Relaxed structures from a DFT study of La on Hf's site in a stack of amorphous HfO2 between Ti3AlC(001) electrodes

They can include metastable forms and reference structures, such as a clean host or a free molecule. Learned potentials proposed many of the starting structures, and made any amorphous part.

A periodic cell (Al24C16Hf62LaO126Ti56, net moment 0.6 μB), relaxed in r2SCAN:
285
Lattice="11.7866 0 0 0 11.7866 0 0.6227 -0.4848 26.7096" pbc="T T T"
Al 10.18 2.445 0.044
Al 1.462 5.124 0.003
Ti 1.747 8.145 0.015
Al 7.424 11.078 0.036
Al 4.376 2.137 0.077
Al 4.537 8 0.133
Al 1.612 10.903 0.099
Al 7.393 5.145 0.218
Ti 0.053 6.662 1.828
Ti 8.929 9.602 1.806
Ti 8.929 0.809 1.943
Ti 2.972 3.686 1.866
Ti 11.829 3.701 1.932
Ti 5.941 0.713 1.975
C 1.531 2.201 1.985
C 4.476 5.131 2.032
C 10.361 5.188 1.963
Ti 2.978 6.568 2.013
Ti 8.964 6.705 1.956
C 7.457 8.111 1.992
Ti 0.08 9.589 1.989
Ti 5.978 9.571 2.009
C 4.468 11.016 2.003
C 10.378 11.066 2.006
Ti 2.988 0.694 2.067
C 7.405 2.219 2.071
Ti 5.913 3.64 2.147
Ti 8.87 3.723 2.127
C 1.539 8.09 2.085
Ti 0.079 0.723 2.21
Ti 5.979 6.613 2.2
Ti 3.056 9.507 2.181
Ti 7.413 2.07 4.136
Al 4.476 2.174 4.109
Al 10.361 2.234 4.098
Ti 1.586 2.334 4.061
Al 1.521 5.132 4.092
Ti 4.341 5.055 4.114
Al 7.465 5.133 4.098
Ti 10.518 5.231 4.065
Ti 1.45 7.94 4.127
Al 4.493 8.072 4.102
Al 10.395 8.12 4.06
Ti 7.529 8.254 4.064
Al 1.534 11.02 4.113
Ti 10.241 11.008 4.095
Ti 4.614 11.072 4.111
Al 7.437 11.058 4.098
Ti 5.972 6.604 5.97
Ti 8.93 6.649 6.048
Ti 3.013 0.719 6.119
Ti 11.794 0.794 6.069
C 1.539 2.201 6.091
Ti 5.962 3.647 6.142
Ti 8.963 3.633 6.14
C 10.392 5.169 6.133
C 7.422 8.095 6.125
Ti 3.049 9.529 6.054
Ti 11.832 9.562 6.125
C 7.426 2.195 6.207
C 4.502 5.125 6.208
Ti 2.997 6.558 6.201
C 1.552 8.093 6.197
Ti 5.981 9.588 6.248
C 4.473 11.019 6.216
C 10.373 11.066 6.168
Ti 5.945 0.716 6.31
Ti 3.084 3.595 6.323
Ti 11.891 3.713 6.293
Ti 8.859 9.616 6.297
Ti 8.875 0.719 6.358
Ti 11.884 6.613 6.375
Al 7.46 5.198 7.942
Al 1.494 11.084 7.948
Al 4.571 7.929 7.99
Al 10.314 8.088 8.043
Ti 1.544 2.096 8.141
Al 1.697 5.112 8.092
Al 4.445 2.021 8.195
Al 10.41 2.24 8.21
Ti 10.186 5.217 8.199
Ti 7.439 7.904 8.2
Ti 1.784 8.457 8.213
Al 7.334 11.087 8.226
Ti 7.415 2.418 8.281
Ti 4.849 5.031 8.305
Ti 10.404 10.922 8.274
Ti 4.242 10.952 8.342
O 4.106 1.065 9.875
O 1.659 5.284 9.915
Hf 11.948 6.897 9.946
O 6.678 11.167 9.921
O 1.375 2.326 10.046
O 10.613 2.607 10.054
O 10.698 5.28 10.091
O 4.166 10.038 10.145
Hf 3.4 6.545 10.239
O 7.406 8.07 10.228
O 10.212 10.773 10.241
O 7.346 2.381 10.261
O 4.768 4.956 10.586
O 1.881 8.05 10.63
O 1.392 -0.184 10.81
Hf 6.568 6.131 10.813
Hf 9.324 8.943 10.757
Hf 11.279 0.676 10.856
Hf 0.317 3.943 10.888
Hf 5.961 1.005 10.988
O 5.002 7.529 11.146
Hf 5.936 9.508 11.057
Hf 2.483 9.974 11.231
Hf 2.708 1.571 11.415
O 8.327 5.234 11.379
O 10.92 7.909 11.386
Hf 8.743 3.154 11.611
O 9.557 1.325 11.81
O 4.563 2.394 12.037
O 0.422 5.872 11.977
O 8.069 10.07 11.972
O 2.184 3.572 12.17
O 5.375 11.157 12.152
O 10.615 3.948 12.41
Hf 10.076 6.056 12.43
O 0.813 1.611 12.482
O 8.729 7.624 12.481
O 7.159 0.998 12.618
O 3.122 6.272 12.567
O 2.936 -0.085 12.718
Hf 4.179 4.26 12.73
O 11.017 11.384 12.673
O 3.68 9.181 12.765
O 6.191 8.642 12.909
O 1.123 9.558 12.856
Hf 8.973 -0.184 12.974
O 5.794 5.645 12.955
Hf 1.155 7.519 12.972
O 7.566 3.457 13.163
Hf 4.613 7.489 13.46
Hf 1.001 11.524 13.595
Hf 7.883 8.681 13.931
Hf 1.053 3.062 14.038
O 11.21 7.076 13.952
Hf 4.6 10.796 13.991
O 9.535 9.917 14.202
O 9.161 5.558 14.343
Hf 6.798 1.852 14.424
O 3 3.946 14.499
O 8.7 0.952 14.583
O 11.345 1.961 14.648
O 5.419 3.5 14.577
Hf 7.068 4.962 14.61
O 6.804 10.544 14.551
O 4.85 0.956 14.722
O 2.119 7.578 14.736
O 2.094 1.534 14.982
O 6.949 7.152 14.952
O 0.802 4.936 15.155
O 4.676 8.913 15.159
O 2.792 10.726 15.233
O 4.368 6.445 15.292
O 12.064 11.027 15.404
O 7.952 3.175 15.591
Hf 10.757 5.88 15.595
Hf 3.842 2.511 15.769
Hf 9.881 1.942 15.912
Hf 2.617 5.664 15.877
Hf 10.588 9.762 15.895
Hf 2.854 8.881 16.124
O 10.449 3.903 16.277
O 8.623 8.935 16.337
O 6.781 0.883 16.408
Hf 7.576 10.807 16.391
O 11.367 7.953 16.515
O 9.574 11.479 16.515
O 6.479 5.199 16.608
Hf 5.823 7.457 16.676
Hf 1.718 0.064 16.842
O 3.517 4.308 16.997
O 9.571 6.374 17.134
O 6.203 9.635 17.25
O 11.55 1.025 17.335
O 2.072 7.09 17.329
O 2.276 2.073 17.416
O 1.527 9.86 17.399
La 8.534 4.395 17.541
O 4.991 2.4 17.585
O 3.728 -0.132 17.696
O 4.006 8.711 17.849
O 8.979 1.869 17.917
O 4.758 6.384 17.983
O 10.462 9.755 18.119
Hf 9.124 8.021 18.179
Hf 6.896 1.478 18.285
O 7.179 7.341 18.271
Hf 5.074 4.415 18.424
Hf 0.512 8.4 18.372
O 7.853 11.415 18.471
Hf 9.906 0.024 18.556
Hf 0.523 2.437 18.664
Hf 4.975 10.346 18.716
O 11.594 4.265 18.934
O 6.991 3.397 19.019
O 1.669 0.334 19.134
Hf 3.517 1.511 19.067
Hf 3.345 7.154 19.259
O 5.478 0.561 19.529
O 10.773 7.359 19.456
O 8.85 5.315 19.625
O 10.846 1.549 19.773
O 3.498 5.22 19.758
O 1.495 7.47 19.876
O 1.955 2.796 19.996
O 4.667 3.016 20.122
O 8.487 8.535 20.061
O 0.485 9.749 20.059
O 6.067 5.358 20.169
Hf 10.69 5.384 20.24
O 6.217 9.588 20.202
Hf 6.746 7.361 20.32
O 3.593 10.012 20.27
O 9.351 -0.373 20.624
O 4.697 7.637 20.7
Hf 7.677 4.144 20.915
Hf 1.867 11.023 20.929
O 3.425 0.918 21.124
O 7.689 1.924 21.117
Hf 9.658 1.511 21.364
O 9.755 3.678 21.402
Hf 11.593 8.382 21.435
Hf 8.013 10.03 21.371
Hf 4.433 4.819 21.528
Hf 5.378 1.556 21.563
O 7.907 6.184 21.649
O 0.788 0.767 21.802
O 11.283 6.258 21.926
Hf 4.816 9.461 21.938
Hf 1.858 2.478 21.965
O 6.139 11.309 22.098
O 6.119 3.542 22.22
O 6.794 8.443 22.341
O 9.83 8.929 22.262
O 3.63 3.199 22.545
O 0.54 3.864 22.635
O 2.933 5.684 22.595
O 1.306 7.758 22.552
O 0.651 10.154 22.613
O 3.2 10.592 22.759
O 5.5 6.061 22.876
O 10.511 1.652 23.14
O 8.355 10.716 23.288
Hf 1.028 5.877 23.406
Hf 7.304 6.68 23.433
O 3.959 8.266 23.376
Hf 10.363 3.796 23.574
O 8.312 4.486 23.57
O 5.152 1.41 23.661
Hf 12.08 0.218 23.772
O 2.133 1.534 23.897
Hf 2.064 9.049 23.88
Hf 6.868 -0.091 24.168
Hf 6.756 3.402 24.263
Hf 4.012 6.385 24.303
Hf 9.671 9.257 24.275
Hf 3.651 0.012 24.589
O 11.223 5.305 24.598
O 5.265 10.544 24.594
O 7.724 1.708 24.651
Hf 3.497 3.013 24.717
O 4.956 4.434 24.681
O 8.408 7.71 24.721
O 10.704 10.905 24.694
O 2.103 7.153 24.812
O 11.313 8.214 24.775
O 2.264 4.64 24.868
O 1.764 10.89 24.93
O 10.311 3.076 25.389
O 11.94 1.012 25.696
Ti 10.903 4.682 26.548
Al 11.172 7.758 26.548
Ti 7.911 7.509 26.626
Ti 5.177 10.334 26.621
Ti 1.809 1.539 26.658
Ti 7.954 1.791 26.706
Ti 5.383 4.718 26.672
Ti 11.105 10.987 26.66

A periodic cell (Al24C16Hf62LaO126Ti56, net moment 0.1 μB), relaxed in r2SCAN:
285
Lattice="11.7866 0 0 0 11.7866 0 0.6227 -0.4848 26.7096" pbc="T T T"
Al 10.186 2.434 0.04
Ti 1.753 8.122 0
Al 7.422 11.069 0.031
Al 4.376 2.123 0.07
Al 4.529 7.988 0.128
Al 1.608 10.886 0.088
Al 7.394 5.138 0.218
Ti 0.052 6.651 1.822
Ti 8.926 9.594 1.799
Ti 8.923 0.804 1.938
Ti 2.969 3.678 1.86
Ti 11.827 3.699 1.928
Ti 8.963 6.702 1.947
Ti 5.934 0.707 1.964
C 1.525 2.195 1.985
C 4.471 5.126 2.026
C 10.358 5.182 1.971
Ti 2.97 6.559 2.01
C 7.452 8.104 1.984
Ti 0.075 9.583 1.982
Ti 5.973 9.564 2.005
C 4.462 11.009 1.996
C 10.373 11.06 2.007
Ti 2.98 0.687 2.06
C 7.399 2.216 2.053
Ti 5.907 3.635 2.139
Ti 8.867 3.719 2.122
C 1.532 8.083 2.078
Ti 0.067 0.724 2.208
Ti 5.974 6.608 2.195
Ti 3.048 9.499 2.173
Ti 7.399 2.071 4.115
Al 4.462 2.174 4.103
Al 10.35 2.24 4.099
Ti 1.576 2.334 4.063
Al 1.508 5.131 4.096
Ti 4.331 5.051 4.111
Al 7.462 5.134 4.097
Ti 10.504 5.233 4.085
Ti 1.439 7.94 4.124
Al 4.485 8.069 4.097
Al 10.387 8.118 4.064
Ti 7.528 8.25 4.059
Al 1.523 11.019 4.106
Ti 10.233 11.005 4.096
Ti 4.602 11.076 4.102
Al 7.429 11.057 4.089
Ti 5.965 6.604 5.971
Ti 3.036 9.532 6.045
Ti 2.993 0.723 6.117
Ti 11.779 0.797 6.06
C 1.517 2.207 6.101
Ti 5.943 3.648 6.143
Ti 8.95 3.646 6.147
Ti 8.924 6.655 6.066
C 7.413 8.1 6.121
Ti 11.821 9.57 6.125
C 7.417 2.2 6.169
C 4.486 5.13 6.202
C 10.379 5.177 6.179
Ti 2.982 6.562 6.2
C 1.536 8.098 6.198
Ti 5.973 9.594 6.228
C 4.459 11.024 6.202
C 10.362 11.071 6.177
Ti 5.929 0.72 6.305
Ti 8.867 0.73 6.348
Ti 3.056 3.607 6.332
Ti 11.865 3.713 6.306
Ti 8.849 9.622 6.3
Ti 11.87 6.621 6.386
Al 1.479 11.093 7.95
Al 7.462 5.202 7.952
Al 4.56 7.957 7.971
Al 1.654 5.125 8.097
Al 10.31 8.109 8.052
Al 4.407 2.033 8.171
Ti 1.499 2.099 8.159
Ti 7.385 2.403 8.219
Ti 7.428 7.907 8.197
Ti 1.787 8.474 8.214
Al 7.312 11.09 8.215
Al 10.376 2.283 8.263
Ti 4.842 5.056 8.295
Ti 10.182 5.217 8.276
Ti 4.223 10.923 8.322
Ti 10.385 10.98 8.294
O 4.077 1.185 9.881
O 1.633 5.329 9.907
O 6.678 11.151 9.923
Hf 11.945 6.935 9.973
O 1.239 2.292 10.069
O 10.513 2.718 10.146
O 7.213 2.374 10.193
O 10.704 5.303 10.241
Hf 3.402 6.55 10.247
O 7.393 8.111 10.217
O 4.159 10.129 10.182
O 10.113 10.908 10.264
O 4.855 5.023 10.486
O 1.899 8.094 10.642
Hf 9.311 8.993 10.704
O 1.399 -0.086 10.866
Hf 11.313 0.79 10.852
Hf 6.618 6.144 10.853
Hf 5.883 0.963 10.971
Hf 0.418 3.981 11.038
O 5.009 7.545 11.114
Hf 5.913 9.511 11.068
Hf 2.458 10.051 11.275
O 8.37 5.098 11.428
O 10.875 7.965 11.368
Hf 2.708 1.651 11.454
Hf 8.494 2.983 11.586
O 2.421 3.687 11.834
O 9.734 1.503 12.048
O 0.465 6 11.972
O 8.075 10.07 11.995
O 4.624 2.361 12.132
O 5.441 11.193 12.212
Hf 10.073 6.064 12.389
O 8.685 7.561 12.427
O 7.293 1.149 12.467
O 3.136 6.298 12.518
O 0.871 1.818 12.574
O 11.081 11.369 12.59
O 2.932 -0.038 12.766
O 11.094 4.017 12.85
Hf 4.129 4.23 12.795
O 3.728 9.216 12.762
Hf 9.069 -0.199 12.903
O 5.818 5.638 12.899
O 6.213 8.586 12.881
O 1.158 9.604 12.872
Hf 1.211 7.6 12.972
O 7.468 3.486 13.219
Hf 4.62 7.455 13.433
Hf 0.973 -0.097 13.665
O 11.189 7.226 13.919
Hf 7.891 8.659 13.903
Hf 4.586 10.762 14.027
O 9.529 9.918 14.173
Hf 0.454 3.113 14.327
O 9.176 5.57 14.336
Hf 6.733 1.846 14.379
O 2.793 3.825 14.429
O 8.52 0.709 14.594
O 11.242 1.383 14.563
O 5.348 3.504 14.628
Hf 6.996 4.978 14.627
O 6.706 10.431 14.574
O 4.826 0.95 14.713
O 2.212 7.565 14.72
O 6.96 7.13 14.953
O 1.95 1.389 15.123
O 4.459 6.237 15.127
O 4.675 8.78 15.188
O 0.804 5.103 15.28
O 2.889 10.697 15.312
O 0.36 10.834 15.411
Hf 10.816 6.05 15.499
O 7.998 3.031 15.57
Hf 3.71 2.457 15.738
O 10.735 3.549 15.844
Hf 9.786 1.673 15.855
Hf 2.684 5.646 15.858
Hf 10.604 9.689 15.852
Hf 2.851 8.868 16.159
O 8.624 8.87 16.305
Hf 7.579 10.787 16.339
O 6.746 0.835 16.418
O 11.405 7.902 16.486
O 9.606 11.389 16.505
O 6.573 5.097 16.657
Hf 5.838 7.5 16.655
Hf 1.727 0.022 16.865
O 3.532 4.237 16.934
O 9.614 6.297 17.092
O 6.206 9.631 17.232
O 2.097 7.071 17.313
O 11.571 0.896 17.372
La 8.763 4.234 17.431
O 2.261 2.06 17.453
O 1.552 9.814 17.463
O 4.977 2.36 17.575
O 3.721 -0.147 17.739
O 4.704 6.344 17.819
O 9.039 1.779 17.864
O 4.036 8.69 17.86
O 10.463 9.665 18.098
Hf 9.117 7.947 18.158
Hf 6.895 1.436 18.284
Hf 5.165 4.394 18.293
O 7.152 7.347 18.254
Hf 0.524 8.354 18.384
O 7.882 11.371 18.442
Hf 9.928 -0.076 18.574
Hf 0.522 2.341 18.684
Hf 4.99 10.33 18.721
O 11.446 4.145 18.831
O 7.073 3.394 18.864
Hf 3.539 1.513 19.068
O 1.669 0.328 19.174
Hf 3.363 7.096 19.216
O 10.783 7.287 19.432
O 5.495 0.523 19.523
O 8.853 5.281 19.511
O 3.55 5.174 19.692
O 10.83 1.475 19.793
O 1.526 7.425 19.862
O 1.945 2.805 20.004
O 8.511 8.491 20.04
O 4.756 2.983 20.106
O 6.085 5.33 20.082
O 0.474 9.701 20.066
Hf 10.669 5.32 20.205
O 6.235 9.561 20.196
Hf 6.763 7.329 20.317
O 3.609 9.994 20.276
O 9.352 11.357 20.631
O 4.714 7.597 20.658
Hf 7.659 4.095 20.778
Hf 1.873 10.987 20.932
O 7.666 1.883 20.965
O 3.444 0.906 21.119
Hf 9.625 1.469 21.353
O 9.708 3.65 21.379
Hf 11.581 8.331 21.44
Hf 8.02 9.975 21.38
Hf 4.466 4.783 21.477
Hf 5.394 1.531 21.559
O 7.933 6.107 21.595
O 0.821 0.739 21.814
O 11.292 6.199 21.889
Hf 4.827 9.434 21.922
Hf 1.888 2.449 21.97
O 6.15 11.274 22.095
O 6.197 3.522 22.204
O 6.821 8.386 22.311
O 9.823 8.879 22.271
O 3.682 3.166 22.516
O 1.3 7.719 22.548
O 0.545 3.823 22.621
O 2.959 5.642 22.555
O 0.65 10.12 22.61
O 5.535 6.029 22.833
O 3.207 10.564 22.755
O 10.504 1.63 23.114
O 3.969 8.235 23.346
O 8.359 10.691 23.286
Hf 1.053 5.829 23.383
Hf 7.359 6.6 23.407
Hf 10.371 3.778 23.567
O 8.352 4.532 23.646
O 5.159 1.378 23.655
Hf 12.082 0.195 23.772
O 2.152 1.52 23.906
Hf 2.067 9.019 23.871
Hf 6.872 -0.111 24.168
Hf 6.788 3.413 24.263
Hf 4.039 6.362 24.264
Hf 9.667 9.236 24.287
Hf 3.656 -0.013 24.586
O 7.733 1.7 24.624
O 11.251 5.28 24.585
O 5.272 10.521 24.591
Hf 3.529 2.99 24.707
O 4.976 4.421 24.662
O 8.394 7.689 24.706
O 10.701 10.89 24.69
O 2.278 4.606 24.845
O 2.124 7.117 24.791
O 11.315 8.202 24.775
O 1.765 10.865 24.917
O 10.318 3.06 25.377
O 11.946 0.999 25.688
Ti 10.907 4.67 26.547
Al 11.175 7.745 26.547
Ti 7.9 7.499 26.616
Ti 5.174 10.318 26.617
Ti 1.816 1.533 26.652
Ti 7.958 1.784 26.691
Al 2.092 4.623 26.695
Ti 5.384 4.714 26.663
Ti 11.099 10.978 26.658

A periodic cell (Al24C16Hf62LaO126Ti56), relaxed in r2SCAN:
285
Lattice="11.7866 0 0 0 11.7866 0 0.6227 -0.4848 26.7096" pbc="T T T"
Al 10.191 2.436 0.04
Ti 1.757 8.126 0.001
Al 7.427 11.072 0.031
Al 4.38 2.128 0.07
Al 4.532 7.989 0.13
Al 1.611 10.889 0.089
Al 7.397 5.14 0.218
Ti 0.056 6.653 1.823
Ti 8.929 9.597 1.799
Ti 8.928 0.808 1.939
Ti 2.972 3.682 1.862
Ti 11.83 3.701 1.929
Ti 8.967 6.705 1.947
Ti 5.938 0.71 1.964
C 1.528 2.199 1.986
C 4.474 5.129 2.028
C 10.362 5.185 1.972
Ti 2.973 6.562 2.012
C 7.455 8.107 1.984
Ti 0.078 9.586 1.983
Ti 5.976 9.566 2.004
C 4.465 11.012 1.996
C 10.377 11.063 2.007
Ti 2.984 0.69 2.061
C 7.402 2.219 2.053
Ti 5.91 3.638 2.139
Ti 8.87 3.723 2.122
C 1.536 8.086 2.079
Ti 0.072 0.726 2.208
Ti 5.978 6.61 2.195
Ti 3.052 9.502 2.174
Ti 7.402 2.074 4.116
Al 4.466 2.177 4.104
Al 10.354 2.243 4.099
Ti 1.579 2.337 4.064
Al 1.512 5.134 4.097
Ti 4.335 5.053 4.112
Al 7.465 5.137 4.098
Ti 10.508 5.237 4.086
Ti 1.442 7.944 4.125
Al 4.489 8.072 4.098
Al 10.39 8.121 4.064
Ti 7.531 8.252 4.059
Al 1.526 11.022 4.107
Ti 10.237 11.008 4.097
Ti 4.606 11.079 4.102
Al 7.433 11.06 4.09
Ti 5.969 6.607 5.971
Ti 3.039 9.535 6.045
Ti 2.997 0.726 6.117
Ti 11.783 0.8 6.06
C 1.52 2.211 6.102
Ti 8.954 3.649 6.148
Ti 5.947 3.651 6.145
Ti 8.928 6.658 6.067
C 7.417 8.103 6.121
Ti 11.825 9.573 6.126
C 7.42 2.203 6.169
C 4.489 5.133 6.204
C 10.382 5.18 6.18
Ti 2.986 6.565 6.201
C 1.54 8.101 6.2
Ti 5.976 9.597 6.229
C 4.463 11.027 6.202
C 10.365 11.075 6.178
Ti 5.933 0.723 6.305
Ti 8.871 0.733 6.349
Ti 3.061 3.61 6.333
Ti 11.868 3.716 6.306
Ti 8.852 9.626 6.301
Ti 11.874 6.624 6.388
Al 7.466 5.204 7.953
Al 4.563 7.958 7.972
Al 1.482 11.098 7.95
Al 1.659 5.128 8.098
Al 10.312 8.112 8.053
Al 4.411 2.035 8.173
Ti 1.503 2.103 8.159
Ti 7.389 2.406 8.22
Ti 7.43 7.91 8.198
Ti 1.79 8.479 8.216
Al 7.316 11.093 8.215
Al 10.38 2.287 8.264
Ti 4.847 5.058 8.299
Ti 10.186 5.219 8.277
Ti 4.225 10.928 8.324
Ti 10.389 10.986 8.295
O 4.08 1.183 9.879
O 1.637 5.333 9.908
O 6.681 11.151 9.922
Hf 11.95 6.939 9.972
O 1.24 2.295 10.069
O 10.515 2.723 10.15
O 7.219 2.376 10.193
O 10.708 5.307 10.241
Hf 3.406 6.555 10.247
O 7.397 8.112 10.217
O 4.161 10.129 10.181
O 10.116 10.912 10.264
O 4.856 5.022 10.495
O 1.902 8.099 10.641
Hf 9.315 8.997 10.705
O 1.402 -0.082 10.865
Hf 11.316 0.795 10.853
Hf 6.62 6.147 10.854
Hf 5.888 0.965 10.969
Hf 0.422 3.984 11.038
O 5.012 7.547 11.114
Hf 5.915 9.513 11.069
Hf 2.461 10.055 11.275
O 8.373 5.103 11.427
O 10.879 7.97 11.368
Hf 2.711 1.653 11.453
Hf 8.501 2.987 11.583
O 2.423 3.69 11.833
O 0.468 6.004 11.972
O 8.079 10.073 11.995
O 9.738 1.507 12.051
O 4.628 2.364 12.127
O 5.444 11.196 12.211
Hf 10.077 6.069 12.388
O 8.691 7.566 12.428
O 7.297 1.15 12.467
O 3.14 6.302 12.521
O 0.875 1.822 12.572
O 11.085 11.374 12.59
O 2.936 -0.034 12.764
Hf 4.136 4.234 12.786
O 3.733 9.221 12.761
Hf 9.072 -0.196 12.903
O 11.101 4.021 12.851
O 5.82 5.644 12.904
O 6.218 8.589 12.881
O 1.163 9.608 12.873
Hf 1.214 7.604 12.972
O 7.472 3.489 13.217
Hf 4.623 7.46 13.435
Hf 0.977 -0.092 13.666
O 11.192 7.232 13.919
Hf 7.895 8.663 13.903
Hf 4.59 10.767 14.027
O 9.534 9.922 14.172
Hf 0.458 3.12 14.326
O 9.181 5.572 14.334
Hf 6.738 1.85 14.377
O 2.799 3.832 14.427
O 8.525 0.714 14.594
O 11.249 1.388 14.564
O 5.353 3.509 14.625
Hf 7.003 4.981 14.627
O 6.712 10.436 14.572
O 4.831 0.955 14.712
O 2.214 7.57 14.72
O 6.967 7.134 14.954
O 1.957 1.392 15.122
O 4.463 6.254 15.139
O 4.68 8.791 15.185
O 0.807 5.107 15.279
O 2.893 10.701 15.311
O 0.364 10.839 15.411
Hf 10.819 6.053 15.498
O 8.004 3.036 15.568
Hf 3.715 2.463 15.735
O 10.739 3.555 15.844
Hf 9.792 1.677 15.855
Hf 2.687 5.649 15.856
Hf 10.609 9.692 15.851
Hf 2.857 8.871 16.158
O 8.63 8.874 16.304
Hf 7.585 10.79 16.337
O 6.75 0.838 16.416
O 11.41 7.905 16.487
O 9.611 11.392 16.504
O 6.578 5.099 16.657
Hf 5.841 7.502 16.654
Hf 1.733 0.027 16.863
O 3.537 4.244 16.934
O 9.619 6.3 17.092
O 6.212 9.634 17.23
O 2.103 7.073 17.313
O 11.576 0.9 17.37
La 8.767 4.237 17.431
O 2.267 2.064 17.453
O 1.558 9.818 17.462
O 4.982 2.363 17.574
O 3.727 -0.144 17.738
O 4.715 6.348 17.828
O 9.043 1.783 17.863
O 4.042 8.692 17.858
O 10.468 9.669 18.098
Hf 9.123 7.95 18.157
Hf 6.9 1.439 18.282
Hf 5.17 4.397 18.294
O 7.159 7.35 18.253
Hf 0.53 8.357 18.384
O 7.887 11.375 18.44
Hf 9.933 -0.073 18.573
Hf 0.527 2.345 18.683
Hf 4.996 10.332 18.72
O 11.45 4.148 18.83
O 7.078 3.396 18.866
Hf 3.544 1.516 19.067
O 1.675 0.331 19.173
Hf 3.369 7.099 19.217
O 10.788 7.29 19.43
O 5.501 0.526 19.522
O 8.859 5.283 19.512
O 3.554 5.176 19.695
O 10.835 1.478 19.792
O 1.532 7.429 19.862
O 1.95 2.808 20.003
O 8.517 8.493 20.04
O 4.761 2.985 20.106
O 6.09 5.332 20.084
O 0.48 9.704 20.065
Hf 10.675 5.323 20.204
O 6.242 9.563 20.195
Hf 6.769 7.331 20.315
O 3.615 9.996 20.275
O 9.357 11.36 20.63
O 4.72 7.6 20.658
Hf 7.665 4.098 20.78
Hf 1.879 10.991 20.93
O 7.672 1.886 20.968
O 3.449 0.909 21.118
Hf 9.631 1.471 21.353
O 9.715 3.652 21.38
Hf 11.588 8.335 21.44
Hf 8.026 9.976 21.379
Hf 4.47 4.785 21.478
Hf 5.399 1.533 21.559
O 7.938 6.111 21.595
O 0.825 0.742 21.813
O 11.299 6.202 21.889
Hf 4.833 9.437 21.921
Hf 1.892 2.452 21.969
O 6.155 11.275 22.095
O 6.2 3.525 22.204
O 6.827 8.389 22.311
O 9.83 8.882 22.27
O 3.685 3.168 22.517
O 1.305 7.722 22.549
O 0.55 3.825 22.622
O 2.963 5.644 22.557
O 0.657 10.122 22.61
O 5.539 6.032 22.834
O 3.213 10.566 22.754
O 10.509 1.632 23.115
O 3.975 8.237 23.346
O 8.365 10.695 23.285
Hf 1.057 5.832 23.385
Hf 7.363 6.602 23.407
Hf 10.375 3.779 23.567
O 8.355 4.533 23.644
O 5.166 1.381 23.655
Hf 12.088 0.197 23.772
O 2.157 1.521 23.904
Hf 2.075 9.022 23.87
Hf 6.877 -0.109 24.168
Hf 6.791 3.413 24.264
Hf 4.043 6.365 24.265
Hf 9.67 9.238 24.288
Hf 3.661 -0.009 24.587
O 7.738 1.702 24.624
O 11.255 5.281 24.586
O 5.276 10.524 24.591
Hf 3.531 2.993 24.707
O 4.979 4.423 24.662
O 8.406 7.683 24.706
O 10.709 10.89 24.69
O 2.281 4.609 24.847
O 2.129 7.12 24.791
O 11.316 8.201 24.777
O 1.771 10.867 24.917
O 10.32 3.062 25.378
O 11.95 1.001 25.687
Ti 10.911 4.671 26.547
Al 11.178 7.748 26.548
Ti 7.902 7.503 26.614
Ti 5.178 10.317 26.616
Ti 1.818 1.537 26.653
Ti 7.964 1.787 26.691
Al 2.095 4.625 26.696
Ti 5.386 4.716 26.664
Ti 11.103 10.98 26.659
